Relaxed structures: Fm-3m Cu(110) on Immm Na2PtO2(001)

3 cells of Cu(110) on 2 of Na2PtO2(001), with [1-1-2] along [010]; the film is strained by +3.8% and +1.5% in the plane and −1.6% along its normal. The learned potential PET-MAD placed the film on the substrate, for up to three pairs of terminations. DFT then relaxed up to 6 Å on each side of the interface, with the rest of the substrate held and the rest of the film rigid, and the same atoms of each slab alone.

The interface (30 Cu, 16 Na, 16 O and 8 Pt atoms), relaxed in r2SCAN+rVV10:
70
Lattice="0 4.5388 0 -6.2719 0 0 0 0 43.2" pbc="T T F"
Na -3.137 0.01 6.664
Na -0.001 0.01 6.664
O -6.267 2.278 6.835
O -3.131 2.278 6.835
Pt -4.7 2.269 8.135
Pt -1.564 2.269 8.135
O -6.267 2.271 9.467
O -3.131 2.271 9.467
Na -3.139 0.001 9.852
Na -0.003 0.001 9.852
Na -4.698 2.269 11.2
Na -1.562 2.269 11.2
O -4.704 0 11.555
O -1.568 0 11.555
Pt -3.136 0 12.88
Pt 0 0 12.88
O -4.704 0 14.204
O -1.568 0 14.204
Na -4.704 2.269 14.525
Na -1.568 2.269 14.525
Na -3.136 0 15.909
Na 0 0 15.909
O -3.136 2.269 16.23
O 0 2.269 16.23
Pt -4.704 2.269 17.555
Pt -1.568 2.269 17.555
O -3.136 2.269 18.871
O 0 2.269 18.867
Na -3.138 0 19.217
Na -0.002 0 19.203
Na -1.562 2.166 20.583
Na -4.712 2.372 20.585
O -4.734 0.154 20.925
O -1.544 4.383 20.925
Pt -3.139 0.002 22.22
Pt -0.003 0.001 22.272
O -4.662 0.3 23.538
O -1.618 4.247 23.539
Na -1.621 1.95 23.744
Na -4.647 2.597 23.752
Cu -4.295 0.613 25.563
Cu -1.997 3.929 25.562
Cu -0.009 2.269 25.922
Cu -2.154 1.55 26.773
Cu -4.141 2.994 26.774
Cu -0.012 0.001 26.884
Cu -4.196 0.748 28.012
Cu -2.105 3.8 28.012
Cu -0.016 2.273 28.21
Cu -0.017 0.005 29.328
Cu -2.122 1.516 29.288
Cu -4.184 3.035 29.289
Cu -4.196 0.766 30.499
Cu -2.112 3.785 30.499
Cu -0.018 2.276 30.572
Cu -0.018 0.006 31.762
Cu -2.109 1.519 31.762
Cu -4.2 3.032 31.762
Cu -4.198 0.761 32.982
Cu -0.017 2.274 32.982
Cu -2.108 3.787 32.982
Cu -0.015 0.003 34.189
Cu -2.106 1.516 34.189
Cu -4.197 3.029 34.189
Cu -4.197 0.755 35.486
Cu -0.016 2.268 35.486
Cu -2.107 3.781 35.486
Cu -2.108 1.511 36.572
Cu -4.199 3.024 36.572
Cu -0.017 4.537 36.572

The slab of Immm Na2PtO2(001) alone (16 Na, 16 O and 8 Pt atoms), relaxed in r2SCAN+rVV10:
40
Lattice="0 4.5388 0 -6.2719 0 0 0 0 30.24" pbc="T T F"
Na -3.137 0.01 6.57
Na -0.001 0.01 6.57
O -6.267 2.278 6.74
O -3.131 2.278 6.74
Pt -4.7 2.269 8.041
Pt -1.564 2.269 8.041
O -6.267 2.271 9.373
O -3.131 2.271 9.373
Na -3.139 0.001 9.758
Na -0.003 0.001 9.758
Na -4.698 2.269 11.106
Na -1.562 2.269 11.106
O -4.704 0 11.46
O -1.568 0 11.46
Pt -3.136 0 12.785
Pt 0 0 12.785
O -4.704 0 14.11
O -1.568 0 14.11
Na -4.704 2.269 14.431
Na -1.568 2.269 14.431
Na -3.136 0 15.815
Na 0 0 15.815
O -3.136 2.269 16.136
O 0 2.269 16.136
Pt -4.704 2.269 17.461
Pt -1.568 2.269 17.461
O -3.136 2.271 18.778
O 0 2.271 18.778
Na -6.271 0.002 19.134
Na -3.135 0.002 19.134
Na -4.703 2.272 20.482
Na -1.567 2.272 20.482
O -4.703 0.002 20.856
O -1.567 0.002 20.856
Pt -3.136 0.005 22.188
Pt 0 0.005 22.188
O -4.704 0.007 23.498
O -1.568 0.007 23.498
Na -4.708 2.276 23.648
Na -1.573 2.276 23.648

The strained slab of Fm-3m Cu(110) alone (30 Cu atoms), relaxed in r2SCAN+rVV10:
30
Lattice="0 4.5388 0 -6.2719 0 0 0 0 24" pbc="T T F"
Cu -4.213 0.764 6.577
Cu -0.032 2.277 6.577
Cu -2.122 3.79 6.577
Cu -0.03 0.008 7.66
Cu -2.121 1.521 7.66
Cu -4.212 3.034 7.66
Cu -4.211 0.766 8.958
Cu -0.03 2.279 8.958
Cu -2.12 3.792 8.958
Cu -0.031 0.011 10.159
Cu -2.121 1.524 10.159
Cu -4.212 3.037 10.159
Cu -4.213 0.769 11.387
Cu -0.032 2.281 11.387
Cu -2.123 3.794 11.387
Cu -0.033 0.013 12.613
Cu -2.123 1.526 12.613
Cu -4.214 3.039 12.613
Cu -4.213 0.768 13.833
Cu -0.032 2.281 13.833
Cu -2.122 3.794 13.833
Cu -0.03 0.01 15.041
Cu -2.12 1.523 15.041
Cu -4.211 3.036 15.041
Cu -4.212 0.762 16.338
Cu -0.03 2.275 16.338
Cu -2.121 3.788 16.338
Cu -0.032 0.005 17.423
Cu -2.123 1.518 17.423
Cu -4.213 3.031 17.423
